Crystal record: Lu4Te3S3O (C2)

This crystal was modelled from Y4Te3S4 (C2/m; itself a constructed crystal) by replacing Y by Lu, then replacing 25% of the S by O in an ordered pattern.

How was it computed?
The geometry is from r2SCAN (VASP, 520 eV cutoff) under symmetry constraints. Single-point runs followed with the hybrid HSE06 (VASP). Values from PBEsol (VASP) follow a separate relaxation.

Computing times, on virtual CPUs of a shared Intel Xeon server
Method | k-points | One run
r2SCAN (VASP) | 4×4×4 | 4.4 min on 8 CPUs
PBEsol (VASP) | 4×4×4 | 2.9 min on 4 CPUs
HSE06 (VASP) | 2×2×2 | 4.3 min on 16 CPUs
One run is the wall time to compute the 11-atom cell from scratch, at fixed geometry with those k-points, plus any analysis of its bands, orbitals and charges, which differs between methods.

A machine-learned potential finds that this structure, once disturbed, distorts and gains at least 34 meV per atom. Spin-orbit coupling is left out of the properties listed below, though the crystal holds Te. The formation energy's elemental references include the S8 molecule. Optical values are for the mean permittivity over polarisations, from direct transitions, broadened by 0.1 eV or more, and lack excitons, local fields and phonons. They have a k-mesh of their own (6×6×6), which can leave them a few per cent off. For HSE06 they come from the transitions of r2SCAN, all moved by the difference between the direct gaps, which can jump by a few tenths of an eV where that gap changes its k-point or its bands. The onset of absorption is not the band gap. In tests on known crystals, it was typically 23% too low in PBEsol and 8% too low in r2SCAN, but 9% too high with the hybrid HSE06. In tests on transparent crystals, the index at 589 nm was typically 11% too high in PBEsol and 6% too high in r2SCAN, and 3 or 4% off with the hybrid HSE06. A review of the runs doubts the reflectance at 589 nm from PBEsol (VASP), as the result may have an error that comes from the set-up or the analysis.

Where are the atoms?
The crystal is monoclinic, C2 (No. 5), with a = 6.432 Å, b = 13.600 Å, c = 6.374 Å, β = 103.0°. Its sites are O 2a (0, 0.2635, 0); S 2a (0, 0.7208, 0), 2b (0, 0.2121, 1/2), 2b (0, 0.7922, 1/2); Lu 4c (0.208, 0.3369, 0.775), 4c (0.246, 0.1696, 0.241); Te 2a (0, 0.9994, 0), 4c (0.133, 0.4994, 0.352).

What does the calculation predict?
Property | r2SCAN | HSE06 | PBEsol
Band gap (eV) | 1.29 | 1.72 | 0.96
Formation energy (eV/atom) | −2.029 | n/a | −1.798
Volume per atom (Å³) | 24.70 | n/a | 23.67
Onset of strong absorption (10 per μm), in eV | 1.88 | 2.24 | 1.38
Reflectance at 589 nm (%) | 34.3 | 30.1 | 30.8
Refractive index at 589 nm | 3.45 | 3.38 | 3.25

In r2SCAN the gap is nearly direct; the valence edge is mainly Te p; the conduction edge is mainly Te p and Lu d.

What is known of its stability?
At 0 K, the machine-learned potential MACE-MPA-0 finds a vibration that is very soft or unstable.